Relaxed structures from a DFT study of the gas-phase reaction Ru(chd)(CO)2 + Si(OOH)(OSiH3)3 → RuH(OOSi(OSiH3)3)(chd)(CO)2; second reactant: a molecular model of a hydroperoxide, surface modeled: silica, chd: 1,3-cyclohexadiene

They can include metastable forms and fragments. Learned potentials proposed many of the starting structures.

A free molecule (8 C, 18 H, 7 O, 1 Ru and 4 Si atoms, singlet), relaxed in ωB97X-D3(BJ):
38
pbc="F F F"
Ru -1.604 0.876 1.09
C -2.697 -1.137 1.711
H -3.054 -1.102 2.743
C -3.415 -0.382 0.678
H -4.364 0.101 0.921
C -2.831 -0.24 -0.567
H -3.322 0.413 -1.294
C -1.883 -1.28 -1.119
H -1.153 -0.791 -1.776
H -2.495 -1.938 -1.761
C -1.157 -2.106 -0.035
H -1.405 -3.178 -0.138
H -0.07 -2.031 -0.155
C -1.519 -1.743 1.382
H -0.897 -2.163 2.178
C -0.249 1.641 2.203
O 0.525 2.126 2.878
C -2.882 1.812 2.092
O -3.624 2.457 2.679
H -1.596 2.2 0.256
O 0.006 0.376 -0.126
O 1.113 -0.075 0.723
Si 2.304 -0.139 -0.422
O 2.348 1.24 -1.271
Si 1.23 2.445 -1.446
H 1.933 3.493 -2.237
H 0.86 3.047 -0.144
H 0.035 2.035 -2.22
O 2.097 -1.398 -1.422
Si 1.513 -1.644 -2.933
H 0.851 -0.422 -3.454
H 0.52 -2.749 -2.88
H 2.621 -2.033 -3.839
O 3.687 -0.369 0.388
Si 4.464 0.477 1.563
H 4.296 -0.216 2.866
H 3.907 1.851 1.663
H 5.907 0.545 1.227

The reactants' complex (8 C, 18 H, 7 O, 1 Ru and 4 Si atoms, singlet), relaxed in ωB97X-D3(BJ):
38
pbc="F F F"
Ru 0.34 0.907 0.768
C 0.212 1.184 2.901
H 0.174 0.308 3.554
C -0.976 1.692 2.28
H -1.957 1.252 2.485
C -0.754 2.729 1.319
H -1.62 3.013 0.713
C 0.22 3.855 1.638
H 0.461 4.395 0.709
H -0.277 4.587 2.298
C 1.499 3.308 2.297
H 1.66 3.772 3.286
H 2.386 3.558 1.695
C 1.426 1.797 2.469
H 2.355 1.32 2.8
C 1.294 -0.739 0.738
O 1.888 -1.718 0.746
C 1.406 1.793 -0.595
O 1.99 2.333 -1.409
O -2.097 -0.026 -2.811
H -2.993 0.014 -2.444
O -2.004 -1.427 -3.145
Si -0.877 -2.018 -2.068
O 0.557 -1.32 -2.313
Si 2.093 -1.687 -2.759
H 2.454 -3.048 -2.289
H 2.221 -1.619 -4.235
H 2.994 -0.688 -2.136
O -1.373 -1.791 -0.549
Si -1.531 -0.551 0.539
H -0.61 0.676 -0.545
H -1.731 -1.249 1.842
H -2.828 0.136 0.263
O -0.797 -3.6 -2.389
Si -1.212 -4.976 -1.585
H -0.396 -5.109 -0.352
H -2.652 -4.946 -1.224
H -0.945 -6.119 -2.489
